Relaxed surfaces of CuHfCrS4 (Imma)

Miller indices refer to the conventional cell with roughly a = 7.1 Å, b = 7.2 Å, c = 10.1 Å. A slab's termination, or an adsorbate's site, needn't be the most stable one. Unless it was free, the lattice is the bulk crystal's, which may come from another functional.

A (110) slab (8 Cr, 8 Cu, 8 Hf and 32 S atoms), relaxed in r2SCAN:
56
Lattice="10.0909 0 0 0 10.1763 0 0 0 25.1762" pbc="T T F"
S 5.187 2.595 8.552
S 0.081 7.568 8.62
S 7.443 0.081 8.711
S 9.96 2.6 8.749
S 2.552 5.22 8.658
S 4.789 7.836 8.69
S 7.711 4.821 8.814
Cu 6.095 6.181 8.817
S 2.516 10.014 8.933
Hf 5.018 0.247 9.047
Cr 7.516 2.422 9.004
Hf 0.176 5.18 9.017
Cr 2.4 7.601 9.014
Cu 8.799 8.86 9.909
Cu 3.804 3.77 9.953
Hf 0.078 2.383 11.185
Hf 5.11 7.543 11.248
S 7.61 2.626 11.308
Cr 7.589 5.041 11.337
S 2.548 7.721 11.318
S 2.566 2.421 11.416
S 5.134 5.05 11.362
S 10.027 4.977 11.407
S 7.602 7.499 11.375
S 0.059 10.082 11.376
Cr 2.51 10.141 11.357
S 4.94 10.131 11.433
Cu 6.38 1.257 12.599
Cu 1.335 6.308 12.58
S 9.986 7.611 13.747
S 2.557 0.066 13.804
S 0.089 2.515 13.818
Cr 2.543 2.524 13.842
S 4.981 2.588 13.773
S 7.611 5.144 13.763
Cr 7.555 7.601 13.822
S 5.104 7.659 13.803
Hf 0.065 0.021 13.931
S 2.565 4.939 13.871
S 7.594 10.021 13.861
Hf 5.123 5.182 13.995
Cu 8.85 3.794 15.226
Cu 3.753 8.882 15.269
Hf 10.064 7.319 16.133
Hf 5.221 2.386 16.163
Cr 2.47 5.143 16.175
S 7.562 7.727 16.246
Cr 7.445 10.14 16.165
Cu 1.044 1.39 16.357
S 2.665 2.745 16.366
S 4.915 4.966 16.43
S 7.597 2.345 16.522
S 2.398 7.484 16.469
S 9.835 9.906 16.489
S 0.142 4.971 16.627
S 5.126 10.174 16.56

A (110) slab with CO added as an adsorbate (1 C, 8 Cr, 8 Cu, 8 Hf, 1 O and 32 S atoms), relaxed in r2SCAN with the first 29 atoms held:
58
Lattice="10.0909 0 0 0 10.1763 0 0 0 25.1762" pbc="T T F"
S 5.187 2.595 7.302
S 2.552 5.22 7.408
S 0.081 7.568 7.37
S 4.789 7.836 7.44
S 7.443 0.081 7.461
S 9.96 2.6 7.499
S 7.711 4.821 7.564
Cu 6.095 6.181 7.567
S 2.516 10.014 7.683
Hf 5.018 0.247 7.797
Cr 7.516 2.422 7.754
Hf 0.176 5.18 7.767
Cr 2.4 7.601 7.764
Cu 3.804 3.77 8.703
Cu 8.799 8.86 8.659
Hf 0.078 2.383 9.935
Hf 5.11 7.543 9.998
S 7.61 2.626 10.058
S 5.134 5.05 10.112
Cr 7.589 5.041 10.087
S 7.602 7.499 10.125
S 2.548 7.721 10.068
S 0.059 10.082 10.126
Cr 2.51 10.141 10.107
S 2.566 2.421 10.166
S 10.027 4.977 10.157
S 4.94 10.131 10.183
Cu 6.38 1.257 11.349
Cu 1.335 6.308 11.33
S 4.974 2.583 12.525
S 7.586 5.148 12.517
S 9.989 7.607 12.505
S 2.552 0.074 12.552
S 0.079 2.53 12.577
Cr 2.547 2.535 12.599
Cr 7.553 7.597 12.58
S 5.104 7.659 12.557
S 7.587 10.022 12.612
Hf 0.054 0.001 12.661
S 2.547 4.954 12.663
Hf 5.069 5.18 12.755
Cu 8.826 3.803 14.001
Cu 3.762 8.897 14.009
Cu 0.619 1.832 14.756
Hf 5.164 2.354 14.915
Hf 10.074 7.4 14.896
Cr 7.471 10.141 14.919
S 7.572 7.739 15.012
S 2.603 2.702 15.12
Cr 2.502 5.122 15.062
S 4.963 4.938 15.201
S 9.885 10.011 15.206
S 7.556 2.355 15.274
S 2.41 7.518 15.25
S 5.144 10.148 15.334
S 0.103 5.037 15.375
C 2.57 5.196 17.084
O 2.608 5.252 18.212

A (110) slab with CO added as an adsorbate (1 C, 8 Cr, 8 Cu, 8 Hf, 1 O and 32 S atoms), relaxed in r2SCAN with the first 29 atoms held:
58
Lattice="10.0909 0 0 0 10.1763 0 0 0 25.1762" pbc="T T F"
S 5.187 2.595 7.302
S 2.552 5.22 7.408
S 0.081 7.568 7.37
S 4.789 7.836 7.44
S 7.443 0.081 7.461
S 9.96 2.6 7.499
S 7.711 4.821 7.564
Cu 6.095 6.181 7.567
S 2.516 10.014 7.683
Hf 5.018 0.247 7.797
Cr 7.516 2.422 7.754
Hf 0.176 5.18 7.767
Cr 2.4 7.601 7.764
Cu 3.804 3.77 8.703
Cu 8.799 8.86 8.659
Hf 0.078 2.383 9.935
Hf 5.11 7.543 9.998
S 7.61 2.626 10.058
S 5.134 5.05 10.112
Cr 7.589 5.041 10.087
S 7.602 7.499 10.125
S 2.548 7.721 10.068
S 0.059 10.082 10.126
Cr 2.51 10.141 10.107
S 2.566 2.421 10.166
S 10.027 4.977 10.157
S 4.94 10.131 10.183
Cu 6.38 1.257 11.349
Cu 1.335 6.308 11.33
S 7.615 5.147 12.519
S 9.992 7.6 12.514
S 2.56 0.07 12.553
S 0.082 2.52 12.584
Cr 2.561 2.532 12.595
S 4.982 2.587 12.552
S 2.565 4.947 12.627
S 5.114 7.64 12.551
Cr 7.556 7.598 12.58
S 7.59 10.022 12.617
Hf 0.061 10.167 12.659
Hf 5.122 5.135 12.768
Cu 8.843 3.821 14.005
Cu 3.763 8.869 13.999
Cu 0.663 1.781 14.762
Cr 2.48 5.141 14.93
Hf 0 7.386 14.908
Cr 7.487 10.128 14.923
Hf 5.182 2.345 15.017
S 7.58 7.733 15.015
S 2.595 2.739 15.108
S 4.905 4.996 15.197
S 2.425 7.491 15.24
S 9.889 9.993 15.214
S 7.584 2.347 15.278
S 5.148 10.13 15.317
S 0.136 5.024 15.382
C 5.081 2.6 17.371
O 5.061 2.72 18.49

A (110) slab with CO added as an adsorbate (1 C, 8 Cr, 8 Cu, 8 Hf, 1 O and 32 S atoms), relaxed in r2SCAN with the first 29 atoms held:
58
Lattice="10.0909 0 0 0 10.1763 0 0 0 25.1762" pbc="T T F"
S 5.187 2.595 7.302
S 2.552 5.22 7.408
S 0.081 7.568 7.37
S 4.789 7.836 7.44
S 7.443 0.081 7.461
S 9.96 2.6 7.499
S 7.711 4.821 7.564
Cu 6.095 6.181 7.567
S 2.516 10.014 7.683
Hf 5.018 0.247 7.797
Cr 7.516 2.422 7.754
Hf 0.176 5.18 7.767
Cr 2.4 7.601 7.764
Cu 3.804 3.77 8.703
Cu 8.799 8.86 8.659
Hf 0.078 2.383 9.935
Hf 5.11 7.543 9.998
S 7.61 2.626 10.058
S 5.134 5.05 10.112
Cr 7.589 5.041 10.087
S 7.602 7.499 10.125
S 2.548 7.721 10.068
S 0.059 10.082 10.126
Cr 2.51 10.141 10.107
S 2.566 2.421 10.166
S 10.027 4.977 10.157
S 4.94 10.131 10.183
Cu 6.38 1.257 11.349
Cu 1.335 6.308 11.33
S 4.963 2.573 12.525
S 7.607 5.145 12.516
S 10 7.628 12.507
S 2.566 0.058 12.56
S 0.077 2.531 12.555
Cr 2.518 2.506 12.582
S 2.559 4.927 12.62
S 5.112 7.649 12.559
Cr 7.566 7.604 12.578
S 7.605 10.024 12.618
Hf 0.09 0.061 12.664
Hf 5.118 5.171 12.749
Cu 8.832 3.796 13.983
Cu 3.773 8.866 14.036
Hf 5.144 2.353 14.912
Cr 2.456 5.092 14.926
Hf 0.004 7.388 14.894
Cr 7.488 10.146 14.925
S 2.549 2.637 15.045
S 7.593 7.742 15.009
S 4.886 4.921 15.188
S 2.435 7.446 15.243
S 9.938 10.013 15.192
S 7.545 2.358 15.26
S 5.157 10.14 15.338
S 0.118 5.014 15.359
Cu 0.778 1.715 16.043
C 0.099 2.319 17.623
O 9.767 2.695 18.605

A (110) slab (8 Cr, 8 Cu, 8 Hf and 32 S atoms), relaxed in r2SCAN with the first 29 atoms held:
56
Lattice="10.0909 0 0 0 10.1763 0 0 0 25.1762" pbc="T T F"
S 5.187 2.595 7.302
S 2.552 5.22 7.408
S 0.081 7.568 7.37
S 4.789 7.836 7.44
S 7.443 0.081 7.461
S 9.96 2.6 7.499
S 7.711 4.821 7.564
Cu 6.095 6.181 7.567
S 2.516 10.014 7.683
Hf 5.018 0.247 7.797
Cr 7.516 2.422 7.754
Hf 0.176 5.18 7.767
Cr 2.4 7.601 7.764
Cu 3.804 3.77 8.703
Cu 8.799 8.86 8.659
Hf 0.078 2.383 9.935
Hf 5.11 7.543 9.998
S 7.61 2.626 10.058
S 5.134 5.05 10.112
Cr 7.589 5.041 10.087
S 7.602 7.499 10.125
S 2.548 7.721 10.068
S 0.059 10.082 10.126
Cr 2.51 10.141 10.107
S 2.566 2.421 10.166
S 10.027 4.977 10.157
S 4.94 10.131 10.183
Cu 6.38 1.257 11.349
Cu 1.335 6.308 11.33
S 4.976 2.584 12.531
S 7.613 5.146 12.52
S 9.995 7.605 12.518
S 2.555 0.07 12.55
S 0.08 2.526 12.577
Cr 2.547 2.528 12.592
S 2.566 4.943 12.625
Cr 7.561 7.603 12.583
S 5.109 7.659 12.556
S 7.589 10.024 12.615
Hf 0.058 10.175 12.668
Hf 5.124 5.182 12.755
Cu 8.84 3.797 14.023
Cu 3.764 8.892 14.017
Cu 0.628 1.819 14.766
Hf 5.151 2.372 14.926
Cr 2.48 5.139 14.93
Hf 0.003 7.392 14.914
Cr 7.467 10.147 14.922
S 7.581 7.742 15.012
S 2.593 2.73 15.113
S 4.913 4.96 15.188
S 2.429 7.491 15.239
S 9.882 10.011 15.211
S 7.547 2.362 15.277
S 5.138 10.161 15.328
S 0.136 5.027 15.372

A (110) slab (8 Cr, 8 Cu, 8 Hf and 32 S atoms), relaxed in HSE06+D4 with the first 29 atoms held:
56
Lattice="10.0909 0 0 0 10.1763 0 0 0 25.1762" pbc="T T F"
S 5.187 2.595 7.302
S 2.552 5.22 7.408
S 0.081 7.568 7.37
S 4.789 7.836 7.44
S 7.443 0.081 7.461
S 9.96 2.6 7.499
S 7.711 4.821 7.564
Cu 6.095 6.181 7.567
S 2.516 10.014 7.683
Hf 5.018 0.247 7.797
Cr 7.516 2.422 7.754
Hf 0.176 5.18 7.767
Cr 2.4 7.601 7.764
Cu 3.804 3.77 8.703
Cu 8.799 8.86 8.659
Hf 0.078 2.383 9.935
Hf 5.11 7.543 9.998
S 7.61 2.626 10.058
S 5.134 5.05 10.112
Cr 7.589 5.041 10.087
S 7.602 7.499 10.125
S 2.548 7.721 10.068
S 0.059 10.082 10.126
Cr 2.51 10.141 10.107
S 2.566 2.421 10.166
S 10.027 4.977 10.157
S 4.94 10.131 10.183
Cu 6.38 1.257 11.349
Cu 1.335 6.308 11.33
S 2.548 0.087 12.523
S 0.098 2.512 12.546
S 4.963 2.598 12.501
S 7.602 5.162 12.483
S 9.974 7.611 12.489
S 5.119 7.655 12.527
Cr 2.551 2.526 12.569
S 2.577 4.922 12.601
Cr 7.56 7.602 12.552
S 7.604 10.004 12.591
Hf 5.118 5.181 12.73
Hf 0.061 10.17 12.65
Cu 8.822 3.808 13.951
Cu 3.75 8.887 13.983
Cu 0.625 1.801 14.81
Hf 5.165 2.37 14.891
Cr 2.481 5.122 14.899
Hf 10.075 7.359 14.881
Cr 7.463 10.125 14.889
S 7.565 7.724 14.968
S 2.61 2.725 15.057
S 7.552 2.333 15.227
S 4.915 4.957 15.156
S 2.4 7.466 15.191
S 9.868 9.972 15.175
S 0.146 5.003 15.332
S 5.142 10.169 15.285

A (110) slab with CO added as an adsorbate (1 C, 8 Cr, 8 Cu, 8 Hf, 1 O and 32 S atoms), relaxed in HSE06+D4 with the first 29 atoms held:
58
Lattice="10.0909 0 0 0 10.1763 0 0 0 25.1762" pbc="T T F"
S 5.187 2.595 7.302
S 2.552 5.22 7.408
S 0.081 7.568 7.37
S 4.789 7.836 7.44
S 7.443 0.081 7.461
S 9.96 2.6 7.499
S 7.711 4.821 7.564
Cu 6.095 6.181 7.567
S 2.516 10.014 7.683
Hf 5.018 0.247 7.797
Cr 7.516 2.422 7.754
Hf 0.176 5.18 7.767
Cr 2.4 7.601 7.764
Cu 3.804 3.77 8.703
Cu 8.799 8.86 8.659
Hf 0.078 2.383 9.935
Hf 5.11 7.543 9.998
S 7.61 2.626 10.058
S 5.134 5.05 10.112
Cr 7.589 5.041 10.087
S 7.602 7.499 10.125
S 2.548 7.721 10.068
S 0.059 10.082 10.126
Cr 2.51 10.141 10.107
S 2.566 2.421 10.166
S 10.027 4.977 10.157
S 4.94 10.131 10.183
Cu 6.38 1.257 11.349
Cu 1.335 6.308 11.33
S 2.546 0.09 12.525
S 0.096 2.516 12.548
S 4.959 2.597 12.493
S 7.576 5.162 12.481
S 9.969 7.613 12.478
S 5.115 7.655 12.529
Cr 2.55 2.532 12.574
S 2.559 4.931 12.631
Cr 7.554 7.597 12.551
S 7.603 10.002 12.59
Hf 0.059 10.173 12.644
Hf 5.066 5.18 12.729
Cu 8.811 3.819 13.934
Cu 3.75 8.889 13.982
Cu 0.611 1.821 14.8
Hf 5.178 2.354 14.878
Hf 10.065 7.366 14.864
Cr 7.471 10.12 14.888
Cr 2.507 5.1 15.003
S 7.562 7.721 14.969
S 2.622 2.696 15.065
S 7.563 2.326 15.224
S 4.964 4.935 15.167
S 2.387 7.488 15.213
S 9.875 9.974 15.171
S 0.122 5.011 15.339
S 5.151 10.157 15.295
C 2.569 5.185 17.057
O 2.594 5.248 18.176
